Relaxed structures from a DFT study of H2O adsorbed on AlN(0001), with OH on three in four of the top Al atoms and H2O on the rest

They can include metastable forms and reference structures, such as a clean host or a free molecule. Learned potentials proposed many of the starting structures, and made any amorphous part.

A slab (Al48H26N48O13), relaxed in r2SCAN+rVV10 with the first 57 atoms held:
135
Lattice="10.7517 0 0 -5.3759 9.3113 0 0 0 28" pbc="T T F"
H 1.787 0.009 5.001
H -0.886 1.552 5
H 1.787 3.095 5.001
H 7.163 3.113 5
H 4.49 4.656 5.001
H 1.786 6.216 5.001
H 7.163 6.199 5.001
H -0.886 7.76 5.001
H 1.787 9.302 5.001
N 7.169 0.002 6.023
N 4.48 1.552 6.023
N 9.854 1.552 6.022
N 1.793 3.105 6.023
N 7.169 3.102 6.023
N -0.896 4.656 6.023
N 4.478 4.656 6.023
N -3.583 6.209 6.023
N 1.793 6.206 6.023
N -0.898 7.76 6.023
N 4.48 7.759 6.023
N -3.583 9.31 6.023
Al 3.62 0.064 6.588
Al 0.896 1.552 6.617
Al 6.199 1.552 6.587
Al 3.621 3.04 6.587
Al -1.756 3.167 6.588
Al 0.823 4.655 6.587
Al 6.272 4.655 6.618
Al -1.755 6.144 6.587
Al 3.62 6.271 6.587
Al 0.896 7.76 6.617
Al 6.199 7.759 6.587
Al 3.621 9.248 6.588
N 3.584 0 8.482
N 8.96 0 8.482
N 0.896 1.552 8.482
N 6.272 1.552 8.482
N -1.792 3.104 8.482
N 3.584 3.104 8.482
N 0.896 4.656 8.482
N 6.272 4.656 8.482
N -1.792 6.207 8.482
N 3.584 6.207 8.482
N -4.48 7.759 8.482
N 0.896 7.759 8.482
Al 1.792 0 9.071
Al 7.168 0 9.071
Al -0.896 1.552 9.071
Al 4.48 1.552 9.071
Al 1.792 3.104 9.071
Al 7.168 3.104 9.071
Al -0.896 4.656 9.071
Al 4.48 4.656 9.071
Al -3.584 6.207 9.071
Al 1.792 6.207 9.071
Al -0.896 7.759 9.071
Al 4.48 7.759 9.071
N 1.781 0.006 10.946
N 9.85 1.553 10.945
N 7.162 3.105 10.949
N -3.578 6.199 10.943
N 4.484 1.554 10.956
N 1.798 3.104 10.956
N -0.882 4.649 10.953
N 4.481 4.659 10.957
N 1.787 6.21 10.966
N -0.898 7.765 10.951
N 4.478 7.753 10.954
N 1.794 9.309 10.953
Al 3.572 0.011 11.548
Al 6.274 7.748 11.547
Al 0.883 1.562 11.559
Al 6.278 1.551 11.576
Al 3.591 3.106 11.583
Al 8.954 3.107 11.568
Al 0.903 4.647 11.591
Al 6.274 4.655 11.573
Al -1.784 6.196 11.552
Al 3.583 6.206 11.581
Al 0.892 7.768 11.567
Al 3.589 9.31 11.572
N 3.543 0.011 13.432
N 0.868 1.562 13.425
N 8.945 3.116 13.437
N 6.28 4.666 13.445
N -1.766 6.195 13.423
N -4.466 7.739 13.419
N 6.284 1.541 13.462
N 3.607 3.103 13.469
N 0.923 4.64 13.497
N 3.57 6.209 13.479
N 0.866 7.776 13.451
N 3.598 9.3 13.452
Al 1.743 0.006 13.974
Al -3.561 6.201 14.044
Al 1.772 6.226 14.034
Al -0.929 7.766 13.976
Al 4.492 1.534 14.06
Al 9.825 1.566 14.07
Al 1.81 3.065 14.09
Al 7.165 3.112 14.075
Al -0.892 4.636 14.08
Al 4.499 4.665 14.08
Al 4.493 7.754 14.059
Al 1.809 9.307 14.077
O 4.39 1.271 15.806
O 9.682 1.576 15.811
O 1.926 2.761 15.833
O 6.969 3.242 15.815
O -0.924 4.511 15.822
O 4.629 4.786 15.836
O -3.337 6.374 15.804
O 1.625 6.471 15.817
O -1.25 7.794 15.793
O 4.731 7.822 15.819
O 1.847 9.054 15.819
O -3.981 9.267 15.788
H -2.139 7.261 15.976
H 1.718 7.456 16.04
H -4.84 8.648 15.96
H 1.2 0.853 16.128
H 2.797 2.385 16.061
H -1.273 8.721 16.129
H 8.013 0.099 16.248
H -0.877 2.446 16.189
H 5.422 4.32 16.158
H -3.088 5.534 16.218
H 4.912 6.953 16.209
H 5.15 1.59 16.307
H -0.38 5.111 16.338
H 7.636 2.805 16.354
H 2.018 5.8 16.589
H 2.108 4.042 17.026
H 3.426 4.81 16.974
O 2.523 4.856 17.397

A slab (Al48H26N48O13), relaxed in r2SCAN+rVV10 with the first 57 atoms held:
135
Lattice="10.7517 0 0 -5.3759 9.3113 0 0 0 28" pbc="T T F"
H 1.787 0.009 5.001
H -0.886 1.552 5
H 1.787 3.095 5.001
H 7.163 3.113 5
H 4.49 4.656 5.001
H 1.786 6.216 5.001
H 7.163 6.199 5.001
H -0.886 7.76 5.001
H 1.787 9.302 5.001
N 7.169 0.002 6.023
N 4.48 1.552 6.023
N 9.854 1.552 6.022
N 1.793 3.105 6.023
N 7.169 3.102 6.023
N -0.896 4.656 6.023
N 4.478 4.656 6.023
N -3.583 6.209 6.023
N 1.793 6.206 6.023
N -0.898 7.76 6.023
N 4.48 7.759 6.023
N -3.583 9.31 6.023
Al 3.62 0.064 6.588
Al 0.896 1.552 6.617
Al 6.199 1.552 6.587
Al 3.621 3.04 6.587
Al -1.756 3.167 6.588
Al 0.823 4.655 6.587
Al 6.272 4.655 6.618
Al -1.755 6.144 6.587
Al 3.62 6.271 6.587
Al 0.896 7.76 6.617
Al 6.199 7.759 6.587
Al 3.621 9.248 6.588
N 3.584 0 8.482
N 8.96 0 8.482
N 0.896 1.552 8.482
N 6.272 1.552 8.482
N -1.792 3.104 8.482
N 3.584 3.104 8.482
N 0.896 4.656 8.482
N 6.272 4.656 8.482
N -1.792 6.207 8.482
N 3.584 6.207 8.482
N -4.48 7.759 8.482
N 0.896 7.759 8.482
Al 1.792 0 9.071
Al 7.168 0 9.071
Al -0.896 1.552 9.071
Al 4.48 1.552 9.071
Al 1.792 3.104 9.071
Al 7.168 3.104 9.071
Al -0.896 4.656 9.071
Al 4.48 4.656 9.071
Al -3.584 6.207 9.071
Al 1.792 6.207 9.071
Al -0.896 7.759 9.071
Al 4.48 7.759 9.071
N 9.848 1.557 10.944
N 7.163 3.109 10.948
N 4.481 4.652 10.945
N 4.489 7.753 10.943
N 1.786 0.01 10.953
N 4.484 1.55 10.951
N 1.79 3.104 10.954
N -0.889 4.661 10.967
N -3.573 6.201 10.959
N 1.791 6.211 10.952
N -0.902 7.757 10.963
N 1.789 9.305 10.95
Al 3.59 9.303 11.542
Al 3.581 0.007 11.565
Al 0.879 1.562 11.561
Al 6.275 1.556 11.562
Al 3.587 3.101 11.567
Al 8.952 3.111 11.571
Al 0.906 4.659 11.584
Al 6.266 4.656 11.575
Al -1.786 6.202 11.605
Al 3.588 6.204 11.561
Al -4.472 7.754 11.554
Al 0.89 7.754 11.568
N 6.287 1.543 13.446
N 0.85 1.562 13.438
N 3.588 3.09 13.443
N 8.941 3.117 13.447
N 6.254 4.662 13.444
N 3.596 6.21 13.431
N -4.457 7.76 13.434
N 0.882 7.762 13.447
N 3.59 9.284 13.411
N 3.56 0.018 13.45
N 0.93 4.663 13.477
N -1.776 6.198 13.525
Al 1.769 0.016 13.978
Al 9.799 1.546 14.049
Al 4.501 7.745 14.033
Al 1.8 9.302 13.974
Al 4.492 1.554 14.074
Al 1.802 3.083 14.052
Al 7.145 3.114 14.076
Al -0.865 4.626 14.089
Al 4.462 4.655 14.073
Al 1.816 6.236 14.073
Al 7.16 6.195 14.07
Al -0.901 7.788 14.077
O 1.538 0.158 15.819
O 4.537 1.411 15.82
O 9.483 1.395 15.786
O 1.717 2.823 15.807
O 6.946 3.086 15.817
O -0.735 4.445 15.848
O 4.207 4.729 15.812
O 7.078 6.162 15.838
O 1.967 6.53 15.811
O 4.82 7.816 15.779
O -0.866 8.017 15.825
O 1.995 9.195 15.809
H 8.229 0.391 16.031
H 1.522 1.137 16.058
H 0.104 4.042 16.126
H 6.237 6.552 16.132
H 2.003 8.23 16.08
H -4.682 9.02 16.095
H -0.879 8.969 16.084
H 5.338 1.798 16.203
H 9.281 2.235 16.218
H 7.084 3.941 16.24
H 2.605 5.921 16.215
H 2.504 3.131 16.273
H 4.75 4.131 16.334
H 4.137 7.528 16.388
H -1.222 7.143 16.747
H -1.187 5.504 16.877
H -2.556 6.258 16.879
O -1.64 6.299 17.328

A slab (Al48H26N48O13), relaxed in r2SCAN+rVV10 with the first 57 atoms held:
135
Lattice="10.7517 0 0 -5.3759 9.3113 0 0 0 28" pbc="T T F"
H 1.787 0.009 5.001
H -0.886 1.552 5
H 1.787 3.095 5.001
H 7.163 3.113 5
H 4.49 4.656 5.001
H 1.786 6.216 5.001
H 7.163 6.199 5.001
H -0.886 7.76 5.001
H 1.787 9.302 5.001
N 7.169 0.002 6.023
N 4.48 1.552 6.023
N 9.854 1.552 6.022
N 1.793 3.105 6.023
N 7.169 3.102 6.023
N -0.896 4.656 6.023
N 4.478 4.656 6.023
N -3.583 6.209 6.023
N 1.793 6.206 6.023
N -0.898 7.76 6.023
N 4.48 7.759 6.023
N -3.583 9.31 6.023
Al 3.62 0.064 6.588
Al 0.896 1.552 6.617
Al 6.199 1.552 6.587
Al 3.621 3.04 6.587
Al -1.756 3.167 6.588
Al 0.823 4.655 6.587
Al 6.272 4.655 6.618
Al -1.755 6.144 6.587
Al 3.62 6.271 6.587
Al 0.896 7.76 6.617
Al 6.199 7.759 6.587
Al 3.621 9.248 6.588
N 3.584 0 8.482
N 8.96 0 8.482
N 0.896 1.552 8.482
N 6.272 1.552 8.482
N -1.792 3.104 8.482
N 3.584 3.104 8.482
N 0.896 4.656 8.482
N 6.272 4.656 8.482
N -1.792 6.207 8.482
N 3.584 6.207 8.482
N -4.48 7.759 8.482
N 0.896 7.759 8.482
Al 1.792 0 9.071
Al 7.168 0 9.071
Al -0.896 1.552 9.071
Al 4.48 1.552 9.071
Al 1.792 3.104 9.071
Al 7.168 3.104 9.071
Al -0.896 4.656 9.071
Al 4.48 4.656 9.071
Al -3.584 6.207 9.071
Al 1.792 6.207 9.071
Al -0.896 7.759 9.071
Al 4.48 7.759 9.071
N 9.849 1.558 10.946
N 7.163 3.105 10.95
N 4.479 4.655 10.947
N 4.489 7.757 10.947
N 1.786 0.007 10.951
N 4.485 1.551 10.953
N 1.791 3.103 10.952
N -0.89 4.661 10.963
N -3.575 6.196 10.957
N 1.791 6.211 10.952
N -0.902 7.759 10.961
N 1.792 9.305 10.952
Al 3.58 0.008 11.562
Al 0.882 1.561 11.56
Al 6.277 1.551 11.566
Al -1.798 3.114 11.567
Al 3.585 3.103 11.569
Al 0.904 4.658 11.581
Al 6.264 4.652 11.574
Al -1.787 6.203 11.599
Al 3.588 6.209 11.564
Al -4.471 7.749 11.555
Al 0.891 7.756 11.566
Al 3.592 9.306 11.553
N 3.558 0.021 13.446
N 0.859 1.56 13.433
N 3.587 3.094 13.446
N 8.944 3.124 13.442
N 6.249 4.646 13.444
N 3.593 6.22 13.437
N -4.451 7.745 13.432
N 0.882 7.763 13.443
N 3.595 9.295 13.428
N 6.29 1.535 13.456
N 0.925 4.659 13.47
N -1.778 6.203 13.511
Al 1.765 0.01 13.978
Al 9.813 1.559 14.047
Al 1.807 9.293 13.997
Al 4.487 1.554 14.068
Al 1.8 3.082 14.06
Al 7.155 3.111 14.062
Al -0.869 4.636 14.09
Al 4.457 4.66 14.067
Al 1.808 6.228 14.061
Al 7.157 6.184 14.073
Al -0.904 7.789 14.063
Al 4.504 7.754 14.05
O 1.466 0.033 15.802
O 4.517 1.414 15.816
O 9.534 1.46 15.782
O 1.697 2.853 15.811
O 6.955 3.225 15.816
O 4.24 4.777 15.806
O 7.046 6.049 15.836
O 1.894 6.509 15.806
O 4.721 7.903 15.809
O -0.894 8.017 15.812
O 1.994 9.057 15.824
O -0.714 4.464 15.852
H 6.882 5.11 16.05
H 1.978 8.032 16.009
H -4.799 8.835 15.987
H 8.226 0.129 16.13
H 1.424 0.964 16.123
H 0.18 4.181 16.107
H -0.9 8.966 16.076
H 5.292 1.821 16.221
H 2.63 6.035 16.221
H 5.021 7.07 16.202
H -0.957 2.247 16.273
H 7.645 2.802 16.337
H 2.489 3.13 16.286
H 4.79 4.214 16.358
H -1.247 7.156 16.742
H -1.214 5.527 16.884
H -2.583 6.274 16.868
O -1.671 6.32 17.33
